Relaxed structures: R-3 MnTiO3(0001) on R-3m Sb2Te3(0001)

3 cells of MnTiO3(0001) on 4 of Sb2Te3(0001), with [1-100] along [1-210]; the film is strained by −3.3% and −3.3% in the plane and +1.7% along its normal. The learned potential PET-MAD placed the film on the substrate, for up to three pairs of terminations. DFT then relaxed up to 6 Å on each side of the interface, with the rest of the substrate held and the rest of the film rigid, and the same atoms of each slab alone.

The interface (24 Mn, 72 O, 24 Sb, 36 Te and 24 Ti atoms), relaxed in r2SCAN+rVV10:
180
Lattice="8.5641 0 0 -4.2821 7.4168 0 0 0 61.44" pbc="T T F"
Te 0.005 0 6.631
Te 4.287 0 6.631
Te -2.136 3.709 6.631
Te 2.146 3.709 6.631
Sb 2.145 1.239 8.323
Sb 6.427 1.239 8.323
Sb 0.004 4.948 8.323
Sb 4.286 4.948 8.323
Te 0.002 2.474 10.295
Te 4.284 2.474 10.295
Te -2.139 6.183 10.295
Te 2.143 6.183 10.295
Sb 0 0 12.262
Sb 4.282 0 12.262
Sb -2.141 3.708 12.262
Sb 2.141 3.708 12.262
Te 2.141 1.236 13.963
Te 6.423 1.236 13.963
Te 0 4.944 13.963
Te 4.282 4.944 13.963
Te 0 2.472 16.992
Te 4.282 2.472 16.992
Te -2.141 6.181 16.992
Te 2.141 6.181 16.992
Sb 0 0 18.693
Sb 4.282 0 18.693
Sb -2.141 3.708 18.693
Sb 2.141 3.708 18.693
Te 2.141 1.236 20.667
Te 6.423 1.236 20.667
Te 0 4.944 20.667
Te 4.282 4.944 20.667
Sb 0 2.472 22.641
Sb 4.282 2.472 22.641
Sb -2.141 6.181 22.641
Sb 2.141 6.181 22.641
Te 0 0 24.342
Te 4.282 0 24.342
Te -2.141 3.708 24.342
Te 2.141 3.708 24.342
Te 2.141 1.236 27.371
Te 6.423 1.236 27.371
Te 0 4.944 27.371
Te 4.282 4.944 27.371
Sb 0 2.472 29.072
Sb 4.282 2.472 29.072
Sb -2.141 6.181 29.072
Sb 2.141 6.181 29.072
Te 8.553 0.016 31.078
Te 2.151 3.718 31.078
Te 6.416 3.713 31.07
Te -0.013 7.404 31.078
Sb 6.531 1.181 32.998
Sb 4.218 4.874 33.001
Sb 0.003 5.042 33.005
Sb 2.157 1.233 33.078
Te -0.015 2.439 34.735
Te 4.243 2.504 34.747
Te -2.115 6.206 34.744
Te 2.132 6.19 34.776
Mn -0.689 1.257 37.208
Mn 3.571 3.719 37.205
Mn -0.708 6.215 37.202
O 6.348 0.339 37.968
O 0.871 0.393 37.967
O 3.543 0.58 37.966
O 2.044 2.802 37.967
O 5.139 2.899 38.022
O -0.762 3.024 38.023
O -2.201 5.269 38.023
O 0.85 5.352 37.968
O 3.541 5.501 37.968
Ti 5.01 1.262 38.851
Ti 0.721 3.733 38.852
Ti -3.557 6.198 38.851
Ti 2.152 1.258 39.258
Ti -2.129 3.731 39.298
Ti 2.152 6.204 39.253
O 3.63 1.93 40.223
O 0.833 2.202 40.224
O -0.639 4.407 40.25
O 2.002 4.584 40.213
O 5.104 4.684 40.25
O 3.629 6.884 40.211
O -2.287 7.061 40.226
O 0.825 7.143 40.212
O 6.274 2.102 40.25
Mn -0.695 1.256 41.189
Mn 3.576 3.727 41.189
Mn -0.702 6.209 41.189
Mn 5.008 1.258 41.779
Mn 0.73 3.731 41.78
Mn -3.556 6.206 41.779
O 3.519 0.311 42.802
O 6.579 0.442 42.803
O 0.654 0.554 42.802
O -0.763 2.783 42.802
O 2.296 2.914 42.803
O 4.936 3.026 42.802
O 3.519 5.256 42.802
O -1.986 5.386 42.803
O 0.654 5.498 42.802
Ti 2.156 1.259 43.647
Ti -2.126 3.732 43.647
Ti 2.156 6.204 43.647
Ti -0.698 1.259 44.2
Ti 3.584 3.732 44.2
Ti -0.698 6.204 44.2
O 0.805 1.965 45.045
O 3.443 2.078 45.045
O 6.503 2.209 45.044
O 5.087 4.438 45.045
O -0.839 4.55 45.045
O 2.221 4.681 45.044
O 0.805 6.91 45.045
O 3.443 7.023 45.045
O -2.061 7.153 45.044
Mn 5.012 1.26 46.02
Mn 0.73 3.732 46.02
Mn -3.553 6.205 46.02
Mn 2.157 1.259 46.624
Mn -2.125 3.732 46.624
Mn 2.157 6.204 46.624
O 0.664 0.311 47.598
O 3.724 0.442 47.599
O 6.363 0.554 47.598
O 4.946 2.783 47.598
O -0.558 2.914 47.599
O 2.081 3.026 47.598
O 0.664 5.256 47.598
O 3.724 5.386 47.599
O -2.201 5.498 47.598
Ti -0.698 1.259 48.444
Ti 3.584 3.732 48.444
Ti -0.698 6.204 48.444
Ti 5.011 1.259 48.996
Ti 0.729 3.732 48.996
Ti -3.553 6.204 48.996
O 6.514 1.965 49.841
O 0.588 2.078 49.842
O 3.648 2.209 49.84
O 2.232 4.438 49.841
O 4.87 4.55 49.842
O -0.634 4.681 49.84
O -2.05 6.91 49.841
O 0.588 7.023 49.842
O 3.648 7.153 49.84
Mn 2.157 1.26 50.804
Mn -2.125 3.733 50.804
Mn 2.157 6.205 50.804
Mn -0.698 1.26 51.315
Mn 3.584 3.732 51.315
Mn -0.698 6.204 51.315
O 6.371 0.324 52.288
O 0.86 0.432 52.288
O 3.522 0.549 52.287
O 2.089 2.796 52.288
O 5.142 2.905 52.288
O -0.76 3.021 52.287
O -2.193 5.269 52.288
O 0.86 5.377 52.288
O 3.522 5.494 52.287
Ti 5.01 1.259 53.172
Ti 0.728 3.731 53.172
Ti -3.554 6.203 53.172
Ti 2.156 1.258 53.665
Ti -2.126 3.73 53.665
Ti 2.156 6.202 53.665
O 3.637 1.901 54.525
O 6.257 2.126 54.526
O 0.857 2.218 54.525
O -0.645 4.373 54.525
O 1.975 4.599 54.526
O 5.139 4.691 54.525
O 3.637 6.846 54.525
O -2.307 7.071 54.526
O 0.857 7.163 54.525
Mn -0.699 1.257 54.95
Mn 3.583 3.729 54.95
Mn -0.699 6.202 54.95

The strained slab of R-3 MnTiO3(0001) alone (24 Mn, 72 O and 24 Ti atoms), relaxed in r2SCAN+rVV10:
120
Lattice="8.5641 0 0 -4.2821 7.4168 0 0 0 30.72" pbc="T T F"
Mn -0.7 1.258 6.459
Mn 3.582 3.73 6.459
Mn -0.7 6.202 6.459
O 6.302 0.301 6.997
O 0.909 0.383 6.997
O 3.535 0.617 6.997
O 2.02 2.774 6.997
O 5.191 2.855 6.997
O -0.747 3.089 6.997
O -2.262 5.246 6.997
O 0.909 5.327 6.997
O 3.535 5.561 6.997
Ti 5.009 1.258 7.906
Ti 0.727 3.73 7.906
Ti -3.555 6.202 7.906
Ti 2.155 1.258 8.317
Ti -2.127 3.73 8.317
Ti 2.155 6.202 8.317
O 3.635 1.951 9.252
O 6.296 2.101 9.252
O 0.814 2.194 9.252
O -0.647 4.423 9.252
O 2.014 4.574 9.252
O 5.096 4.666 9.252
O 3.635 6.895 9.251
O -2.268 7.046 9.252
O 0.814 7.138 9.252
Mn -0.701 1.258 10.26
Mn 3.582 3.73 10.26
Mn -0.701 6.202 10.26
Mn 5.009 1.258 10.84
Mn 0.727 3.73 10.84
Mn -3.555 6.202 10.84
O 3.516 0.309 11.841
O 6.576 0.44 11.841
O 0.651 0.552 11.841
O -0.766 2.782 11.841
O 2.294 2.912 11.841
O 4.934 3.024 11.841
O 3.516 5.254 11.841
O -1.988 5.385 11.841
O 0.651 5.496 11.841
Ti 2.154 1.258 12.686
Ti -2.128 3.73 12.686
Ti 2.154 6.202 12.686
Ti -0.701 1.258 13.239
Ti 3.582 3.73 13.239
Ti -0.701 6.202 13.239
O 0.802 1.964 14.084
O 3.44 2.076 14.084
O 6.5 2.207 14.083
O 5.084 4.436 14.084
O -0.842 4.549 14.084
O 2.218 4.679 14.083
O 0.802 6.908 14.084
O 3.44 7.021 14.084
O -2.064 7.151 14.083
Mn 5.009 1.258 15.059
Mn 0.727 3.73 15.059
Mn -3.555 6.203 15.059
Mn 2.154 1.258 15.662
Mn -2.128 3.73 15.662
Mn 2.154 6.202 15.662
O 0.662 0.309 16.637
O 3.721 0.44 16.638
O 6.361 0.552 16.637
O 4.944 2.782 16.637
O -0.561 2.912 16.638
O 2.079 3.024 16.637
O 0.662 5.254 16.637
O 3.721 5.385 16.638
O -2.203 5.496 16.637
Ti -0.701 1.258 17.482
Ti 3.581 3.73 17.482
Ti -0.701 6.202 17.482
Ti 5.009 1.258 18.035
Ti 0.727 3.73 18.035
Ti -3.555 6.202 18.035
O 6.512 1.964 18.88
O 0.586 2.076 18.881
O 3.646 2.207 18.879
O 2.23 4.436 18.88
O 4.868 4.549 18.881
O -0.637 4.679 18.879
O -2.052 6.908 18.88
O 0.586 7.021 18.881
O 3.646 7.151 18.879
Mn 2.154 1.259 19.843
Mn -2.128 3.731 19.843
Mn 2.154 6.203 19.843
Mn -0.7 1.258 20.354
Mn 3.582 3.73 20.354
Mn -0.7 6.202 20.354
O 6.369 0.323 21.327
O 0.857 0.431 21.327
O 3.52 0.547 21.326
O 2.087 2.795 21.327
O 5.139 2.903 21.327
O -0.762 3.02 21.326
O -2.195 5.267 21.327
O 0.857 5.375 21.327
O 3.52 5.492 21.326
Ti 5.008 1.257 22.211
Ti 0.726 3.729 22.211
Ti -3.557 6.201 22.211
Ti 2.153 1.256 22.704
Ti -2.129 3.728 22.704
Ti 2.153 6.201 22.704
O 3.634 1.899 23.564
O 6.254 2.125 23.565
O 0.854 2.217 23.563
O -0.648 4.371 23.564
O 1.972 4.597 23.565
O 5.136 4.689 23.563
O 3.634 6.844 23.564
O -2.31 7.069 23.565
O 0.854 7.161 23.563
Mn -0.701 1.256 23.989
Mn 3.581 3.728 23.989
Mn -0.701 6.2 23.989
